Relaxed structures from a DFT study of these cases:
- rutile TiO2 with 1 Gd for Ti and 1 Ta for Ti in 8 formula units; lowest arrangement found, stress-free
- anatase TiO2 with 1 Gd for Ti and 1 Ta for Ti in 8 formula units; lowest arrangement found, stress-free
- α-PbO2-type TiO2 with 1 Gd for Ti and 1 Ta for Ti in 8 formula units; lowest arrangement found, stress-free

They can include metastable forms, forms that only their symmetry keeps from distorting, and reference structures, such as a clean host or a free molecule. Many lattices were held, and may come from another functional. Learned potentials proposed many of the starting structures, and made any amorphous part.

A crystal, started in the rutile structure (GdTaTi6O16), loosely relaxed in PBEsol with the lattice free:
{"group": "Cm", "cell": {"a": 13.947, "b": 6.5, "c": 6.854, "beta": 119.43}, "sites": [["Gd", "2a", 0.1327, 0.5, 0.1302], ["O", "2a", 0.1281, 0, 0.9344], ["O", "2a", 0.1318, 0.5, 0.8091], ["O", "2a", 0.1339, 0.5, 0.4534], ["O", "2a", 0.1358, 0, 0.3115], ["O", "2a", 0.3802, 0.5, 0.0743], ["O", "2a", 0.3809, 0.5, 0.6819], ["O", "2a", 0.3852, 0, 0.1943], ["O", "2a", 0.3896, 0, 0.5785], ["O", "4b", 0.0142, 0.194, 0.5103], ["O", "4b", 0.2534, 0.1926, 0.7582], ["O", "4b", 0.2806, 0.2945, 0.2767], ["O", "4b", 0.4857, 0.2088, 0.9909], ["Ta", "2a", 0.2644, 0.5, 0.7461], ["Ti", "2a", 0.0127, 0.5, 0.526], ["Ti", "2a", 0.0151, 0, 0.0198], ["Ti", "2a", 0.1289, 0, 0.6653], ["Ti", "2a", 0.2704, 0, 0.2992], ["Ti", "2a", 0.3794, 0, 0.9234], ["Ti", "2a", 0.3879, 0.5, 0.3614]]}

A crystal, started in the rutile structure (GdTaTi6O16), relaxed in PBEsol with the lattice free:
{"group": "Cm", "cell": {"a": 13.908, "b": 6.526, "c": 6.83, "beta": 119.21}, "sites": [["Gd", "2a", 0.376, 0.5, 0.3735], ["O", "2a", 0.1208, 0, 0.9319], ["O", "2a", 0.1228, 0, 0.3182], ["O", "2a", 0.125, 0.5, 0.4351], ["O", "2a", 0.1321, 0.5, 0.8237], ["O", "2a", 0.3678, 0, 0.167], ["O", "2a", 0.3745, 0.5, 0.0503], ["O", "2a", 0.3761, 0.5, 0.6968], ["O", "2a", 0.3765, 0, 0.5579], ["O", "4b", 0.0224, 0.2062, 0.5213], ["O", "4b", 0.2278, 0.2965, 0.2331], ["O", "4b", 0.2552, 0.1945, 0.7491], ["O", "4b", 0.4951, 0.1938, 0.9981], ["Ta", "2a", 0.2483, 0, 0.239], ["Ti", "2a", 0.0139, 0.5, 0.547], ["Ti", "2a", 0.1146, 0.5, 0.1601], ["Ti", "2a", 0.1293, 0, 0.596], ["Ti", "2a", 0.2563, 0.5, 0.7691], ["Ti", "2a", 0.3724, 0, 0.8869], ["Ti", "2a", 0.4968, 0.5, 0.9771]]}

A crystal, started in the rutile structure (1 Gd, 16 O, 1 Ta and 6 Ti atoms), relaxed in r2SCAN+rVV10 with the lattice free:
24
Lattice="4.6155 4.6183 -0.0024 4.7779 -4.7809 -0.0133 -4.6869 0.0746 -6.0831" pbc="T T T"
Ti -0.108 0.187 -5.94
O 1.384 1.379 -5.901
O -1.326 -1.328 -5.773
Ti 2.21 -2.191 -4.703
O 0.929 -0.894 -4.572
O 3.779 0.875 -4.615
O 0.856 3.796 -4.619
O -0.908 0.95 -4.502
Ti 2.436 2.177 -4.54
O 3.334 -1.39 -3.388
O 1.455 -3.275 -3.272
Ta 4.795 -0.097 -3.098
Ti -0.106 0.005 -2.995
O 1.429 1.382 -3.007
O 3.217 3.184 -2.991
O 3.919 -3.952 -1.551
O 5.597 -1.068 -1.615
Ti 2.217 2.28 -1.564
Gd 2.533 -2.263 -1.531
O 0.84 -0.866 -1.525
O 3.768 0.769 -1.527
O 1.395 1.426 -0.063
O 3.187 3.214 -0.075
Ti 4.647 4.507 -0.064

A crystal, started in the rutile structure (1 Gd, 16 O, 1 Ta and 6 Ti atoms), relaxed in LDA with the lattice free:
24
Lattice="4.5843 4.5891 -0.0038 4.7126 -4.7176 -0.0085 -4.6407 0.0615 -6.02" pbc="T T T"
Ti -0.079 0.189 -5.894
O 1.382 1.386 -5.874
O -1.309 -1.302 -5.67
Ti 2.196 -2.184 -4.649
O 3.748 0.885 -4.56
O 0.878 3.752 -4.573
O 0.919 -0.874 -4.519
O -0.9 0.952 -4.461
Ti 2.387 2.18 -4.49
O 3.312 -1.361 -3.386
O 1.455 -3.225 -3.2
Ta 4.764 -0.062 -3.07
Ti -0.115 -0.009 -2.982
O 1.397 1.374 -2.979
O 3.174 3.169 -2.947
O 5.489 -1.055 -1.558
O 3.848 -3.904 -1.521
Gd 2.569 -2.159 -1.51
O 0.822 -0.868 -1.522
O 3.693 0.757 -1.513
Ti 2.194 2.242 -1.542
O 1.379 1.398 -0.055
O 3.164 3.183 -0.085
Ti 4.594 4.48 -0.078

A crystal, started in the columbite structure (GdTaTi6O16), loosely relaxed in PBEsol with the lattice free:
{"group": "C2", "cell": {"a": 9.406, "b": 11.136, "c": 4.953, "beta": 91.76}, "sites": [["Gd", "2b", 0, 0.6126, 0.5], ["O", "4c", 0.1087, 0.0522, 0.8304], ["O", "4c", 0.1139, 0.9402, 0.3213], ["O", "4c", 0.1159, 0.4358, 0.3378], ["O", "4c", 0.1258, 0.5536, 0.8683], ["O", "4c", 0.1282, 0.8022, 0.7954], ["O", "4c", 0.1283, 0.3077, 0.8345], ["O", "4c", 0.1324, 0.1875, 0.3369], ["O", "4c", 0.1618, 0.7057, 0.2891], ["Ta", "2a", 0, 0.4145, 0], ["Ti", "2a", 0, 0.8997, 0], ["Ti", "2b", 0, 0.0874, 0.5], ["Ti", "4c", 0.2339, 0.1576, 0.0057], ["Ti", "4c", 0.2473, 0.8375, 0.4878]]}

A crystal, started in the columbite structure (1 Gd, 16 O, 1 Ta and 6 Ti atoms), loosely relaxed in PBEsol with the lattice free:
24
Lattice="-0.0425 0.0035 4.9574 4.7214 5.5936 -0.0356 -4.6816 5.561 0.0432" pbc="T T T"
O 3.891 5.078 0.165
O -1.283 2.148 0.364
O -1.243 7.64 0.43
O -1.098 4.899 0.45
Ta 0.047 1.013 1.178
Gd 2.357 4.009 1.232
Ti -2.304 3.759 1.252
Ti -0.047 6.573 1.351
O -3.605 4.904 2.049
O 1.285 2.109 2.082
O 1.273 7.713 2.117
O 0.811 5.084 2.25
O 3.564 6.178 2.688
O -1.335 3.404 2.857
O -1.161 6.277 2.92
O -1.136 8.964 3.08
Ti -0.133 4.552 3.748
Ti 2.234 7.307 3.701
Ti 0.124 10.11 3.672
Ti -2.299 7.424 3.787
O 1.133 3.409 4.377
O 1.337 8.966 4.536
O -3.553 6.261 4.557
O 1.111 6.201 4.693

A crystal, started in the columbite structure (GdTaTi6O16), loosely relaxed in PBEsol with the lattice free:
{"group": "C2", "cell": {"a": 9.381, "b": 11.142, "c": 4.974, "beta": 91.36}, "sites": [["Gd", "2a", 0, 0.8959, 0], ["O", "4c", 0.1108, 0.4461, 0.3337], ["O", "4c", 0.1124, 0.5599, 0.8251], ["O", "4c", 0.1156, 0.0668, 0.8306], ["O", "4c", 0.126, 0.9464, 0.3708], ["O", "4c", 0.1274, 0.188, 0.332], ["O", "4c", 0.1299, 0.6978, 0.3061], ["O", "4c", 0.1344, 0.3101, 0.8385], ["O", "4c", 0.1609, 0.7953, 0.7982], ["Ta", "2a", 0, 0.4161, 0], ["Ti", "2b", 0, 0.0876, 0.5], ["Ti", "2b", 0, 0.6038, 0.5], ["Ti", "4c", 0.2417, 0.1607, 0.0181], ["Ti", "4c", 0.2463, 0.338, 0.5052]]}

A crystal, started in the columbite structure (1 Gd, 16 O, 1 Ta and 6 Ti atoms), loosely relaxed in PBEsol with the lattice free:
24
Lattice="0.0572 -0.011 4.9683 4.7154 5.5943 0.0405 -4.662 5.55 -0.0653" pbc="T T T"
O -1.461 7.875 0.17
O -1.199 2.109 0.446
O -1.06 4.835 0.397
O 3.645 4.93 0.358
Ti 0.13 0.929 1.232
Ti 2.335 3.812 1.151
Ti -2.249 3.799 1.28
Gd -0.014 6.746 1.272
O 1.297 2.095 2.042
O 1.127 4.841 2.101
O -3.573 4.893 2.057
O 1.565 7.861 2.232
O -1.126 8.931 2.69
O -1.149 3.436 2.905
O 3.75 6.158 2.912
O -1.137 6.14 3.083
Ti 0.069 4.596 3.707
Ti -2.373 7.345 3.657
Ti 0.056 10.005 3.686
Ta 2.555 7.368 3.797
O 1.245 6.167 4.415
O -3.569 6.16 4.52
O 1.265 3.487 4.553
O 1.359 8.951 4.679

A crystal, started in the columbite structure (1 Gd, 16 O, 1 Ta and 6 Ti atoms), relaxed in PBEsol with the lattice free:
24
Lattice="0.164 0.0012 4.9747 4.6472 5.4197 0.1543 -4.643 5.4174 -0.1507" pbc="T T T"
O -1.283 7.586 0.027
O 1.208 8.353 0.292
O -1.136 2.108 0.487
O -1.02 4.896 0.473
O 3.446 4.879 0.712
Ti 2.194 3.666 1.24
Ti 0.024 0.842 1.31
Ta 0.026 6.74 1.309
Ti -2.145 3.66 1.373
O -3.409 4.871 1.893
O 1.177 2.11 2.124
O 1.06 4.902 2.139
O -1.161 8.359 2.326
O 1.329 7.585 2.592
O -0.99 5.992 2.868
O -1.246 3.374 3.085
O 3.647 5.999 3.102
Ti -2.382 7.111 3.535
Ti 0.102 4.522 3.794
Gd 0.107 9.46 3.797
Ti 2.592 7.107 4.062
O 1.453 3.378 4.5
O -3.438 5.999 4.484
O 1.196 5.991 4.721

A crystal, started in the columbite structure (1 Gd, 16 O, 1 Ta and 6 Ti atoms), loosely relaxed in r2SCAN+rVV10 with the lattice free:
24
Lattice="0.1586 0.0006 4.9835 4.6437 5.4303 0.1489 -4.6411 5.4294 -0.1466" pbc="T T T"
O -1.282 7.594 0.035
O 1.215 8.378 0.28
O -1.134 2.109 0.489
O -1.025 4.9 0.468
O 3.441 4.887 0.709
Ti 2.19 3.675 1.246
Ti 0.021 0.843 1.311
Ta 0.022 6.75 1.31
Ti -2.148 3.672 1.372
O -3.407 4.882 1.903
O 1.172 2.11 2.126
O 1.061 4.904 2.147
O -1.173 8.383 2.34
O 1.322 7.594 2.586
O -0.996 6.005 2.865
O -1.244 3.38 3.089
O 3.636 6.016 3.101
Ti -2.386 7.126 3.545
Ti 0.098 4.531 3.801
Gd 0.101 9.486 3.802
Ti 2.586 7.124 4.061
O 1.441 3.382 4.509
O -3.437 6.016 4.498
O 1.192 6.004 4.736

A crystal, started in the columbite structure (1 Gd, 16 O, 1 Ta and 6 Ti atoms), loosely relaxed in LDA with the lattice free:
24
Lattice="0.166 0.0015 4.9397 4.6131 5.357 0.1565 -4.6093 5.355 -0.1522" pbc="T T T"
O -1.278 7.506 0.012
O 1.193 8.245 0.308
O -1.119 2.103 0.481
O -1.01 4.855 0.478
O 3.416 4.836 0.705
Ti 2.171 3.617 1.225
Ti 0.025 0.822 1.3
Ta 0.025 6.66 1.301
Ti -2.121 3.609 1.372
O -3.379 4.826 1.88
O 1.162 2.104 2.11
O 1.051 4.859 2.117
O -1.144 8.252 2.291
O 1.325 7.505 2.591
O -0.982 5.916 2.86
O -1.236 3.331 3.068
O 3.624 5.917 3.081
Ti -2.369 7.026 3.502
Ti 0.103 4.477 3.769
Gd 0.109 9.341 3.771
Ti 2.581 7.021 4.042
O 1.446 3.335 4.465
O -3.412 5.917 4.451
O 1.191 5.914 4.677
